Relaxed structures: Sn4Te5

The amount of S in Sn4Te5 was varied, by putting it in place of one Te atom (site 1 of 3) in cells of 36 and 9 atoms. In each cell the atoms and the lattice relaxed.

Sn4Te5 (P-3m1), relaxed in rev-vdW-DF2 (VASP):
{"group": "P-3m1", "cell": {"a": 4.389, "c": 17.31}, "sites": [["Sn", "2c", 0, 0, 0.3311], ["Sn", "2d", "1/3", "2/3", 0.1093], ["Te", "1a", 0, 0, 0], ["Te", "2d", "1/3", "2/3", 0.4246], ["Te", "2d", "1/3", "2/3", 0.7886]]}

Sn4Te5 (P-3m1), relaxed in LDA (GPAW):
{"group": "P-3m1", "cell": {"a": 4.293, "c": 16.814}, "sites": [["Sn", "2c", 0, 0, 0.332], ["Sn", "2d", "1/3", "2/3", 0.1099], ["Te", "1a", 0, 0, 0], ["Te", "2d", "1/3", "2/3", 0.4268], ["Te", "2d", "1/3", "2/3", 0.787]]}

S substituting for Te (site 1 of 3) in Sn4Te5 (P-3m1), 5% S, relaxed in r2SCAN+rVV10 (VASP):
{"group": "P-3m1", "cell": {"a": 8.652, "c": 17.454}, "sites": [["S", "1a", 0, 0, 0], ["Sn", "2c", 0, 0, 0.3264], ["Sn", "2d", "1/3", "2/3", 0.8922], ["Sn", "6i", 0.0035, 0.5017, 0.3231], ["Sn", "6i", 0.1605, 0.3209, 0.1017], ["Te", "2d", "1/3", "2/3", 0.1985], ["Te", "2d", "1/3", "2/3", 0.5867], ["Te", "3e", 0, 0.5, 0], ["Te", "6i", 0.1657, 0.3314, 0.7942], ["Te", "6i", 0.1674, 0.3348, 0.4164]]}

S substituting for Te (site 1 of 3) in Sn4Te5 (P-3m1), 5% S, relaxed in rev-vdW-DF2 (VASP):
{"group": "P-3m1", "cell": {"a": 8.725, "c": 17.273}, "sites": [["S", "1a", 0, 0, 0], ["Sn", "2c", 0, 0, 0.3323], ["Sn", "2d", "1/3", "2/3", 0.89], ["Sn", "6i", 0.005, 0.5025, 0.3281], ["Sn", "6i", 0.1596, 0.3193, 0.1033], ["Te", "2d", "1/3", "2/3", 0.202], ["Te", "2d", "1/3", "2/3", 0.5799], ["Te", "3e", 0, 0.5, 0], ["Te", "6i", 0.1657, 0.3314, 0.7892], ["Te", "6i", 0.1679, 0.3359, 0.4248]]}

S substituting for Te (site 1 of 3) in Sn4Te5 (P-3m1), 20% S, relaxed in r2SCAN+rVV10 (VASP):
9
Lattice="4.271 0 0 -2.1355 3.6988 0 0 0 17.1495" pbc="T T T"
S 0 0 0
Sn 0 2.466 1.545
Te 2.135 1.233 3.327
Sn 0 0 5.448
Te 0 2.466 7.074
Te 2.135 1.233 10.076
Sn 0 0 11.701
Te 0 2.466 13.822
Sn 2.135 1.233 15.604

S substituting for Te (site 1 of 3) in Sn4Te5 (P-3m1), 20% S, relaxed in rev-vdW-DF2 (VASP):
9
Lattice="4.2901 0 0 -2.1451 3.7153 0 0 0 17.0918" pbc="T T T"
S 0 0 0
Sn 0 2.477 1.568
Te 2.145 1.238 3.409
Sn 0 0 5.512
Te 0 2.477 7.179
Te 2.145 1.238 9.913
Sn 0 0 11.58
Te 0 2.477 13.682
Sn 2.145 1.238 15.524

S substituting for Te (site 1 of 3) in Sn4Te5 (P-3m1), 20% S, relaxed in LDA (GPAW):
9
Lattice="4.2028 0 0 -2.1014 3.6398 0 0 0 16.5733" pbc="T T T"
S 0 0 0
Sn 0 2.427 1.516
Te 2.101 1.213 3.306
Sn 0 0 5.354
Te 0 2.427 6.995
Te 2.101 1.213 9.578
Sn 0 0 11.219
Te 0 2.427 13.268
Sn 2.101 1.213 15.058
